Relaxed structures: Pnma Ca2Sn(001) on I41/amd TiO2(101)

2 cells of Ca2Sn(001) on 4 of TiO2(101), with [100] along [010]; the film is strained by +1.6% and −4.3% in the plane and +0.7% along its normal. The learned potential PET-MAD placed the film on the substrate, for up to three pairs of terminations. DFT then relaxed up to 6 Å on each side of the interface, with the rest of the substrate held and the rest of the film rigid, and the same atoms of each slab alone.

The strained slab of Pnma Ca2Sn(001) alone (40 Ca and 20 Sn atoms), relaxed in r2SCAN+rVV10:
60
Lattice="-7.5706 0 0 0 -10.2416 0 0 0 35.84" pbc="T T F"
Ca -0.237 -9.751 6.709
Ca -0.237 -4.63 6.709
Sn -1.826 -7.19 7.368
Sn -1.826 -2.069 7.368
Ca -4.988 -7.191 7.58
Ca -4.988 -2.07 7.58
Ca -2.671 -9.751 9.027
Ca -2.671 -4.63 9.027
Sn -5.821 -9.751 9.299
Sn -5.821 -4.63 9.299
Ca -0.218 -7.19 10.164
Ca -0.218 -2.069 10.164
Ca -4.002 -7.19 11.295
Ca -4.002 -2.069 11.295
Sn -2.012 -9.753 12.098
Sn -2.012 -4.632 12.098
Ca -6.385 -9.748 12.43
Ca -6.385 -4.628 12.43
Ca -1.337 -7.194 13.808
Ca -1.337 -2.073 13.808
Sn -5.708 -7.19 14.139
Sn -5.708 -2.069 14.139
Ca -3.698 -9.752 14.941
Ca -3.698 -4.632 14.941
Ca -7.483 -9.755 16.092
Ca -7.483 -4.634 16.092
Sn -1.922 -7.189 16.898
Sn -1.922 -2.068 16.898
Ca -5.119 -7.192 17.23
Ca -5.119 -2.071 17.23
Ca -2.599 -9.746 18.608
Ca -2.599 -4.625 18.608
Sn -5.8 -9.752 18.938
Sn -5.8 -4.631 18.938
Ca -0.24 -7.187 19.742
Ca -0.24 -2.066 19.742
Ca -4.024 -7.188 20.897
Ca -4.024 -2.067 20.897
Sn -2.012 -9.753 21.698
Sn -2.012 -4.632 21.698
Ca -6.385 -9.748 22.03
Ca -6.385 -4.628 22.03
Ca -1.337 -7.194 23.408
Ca -1.337 -2.073 23.408
Sn -5.708 -7.19 23.739
Sn -5.708 -2.069 23.739
Ca -3.723 -9.752 24.581
Ca -3.723 -4.631 24.581
Ca -7.51 -9.753 25.669
Ca -7.51 -4.632 25.669
Sn -1.912 -7.19 26.536
Sn -1.912 -2.069 26.536
Ca -5.049 -7.193 26.826
Ca -5.049 -2.072 26.826
Ca -2.759 -9.754 28.279
Ca -2.759 -4.633 28.279
Sn -5.908 -9.753 28.43
Sn -5.908 -4.632 28.43
Ca -7.497 -7.19 29.136
Ca -7.497 -2.069 29.136
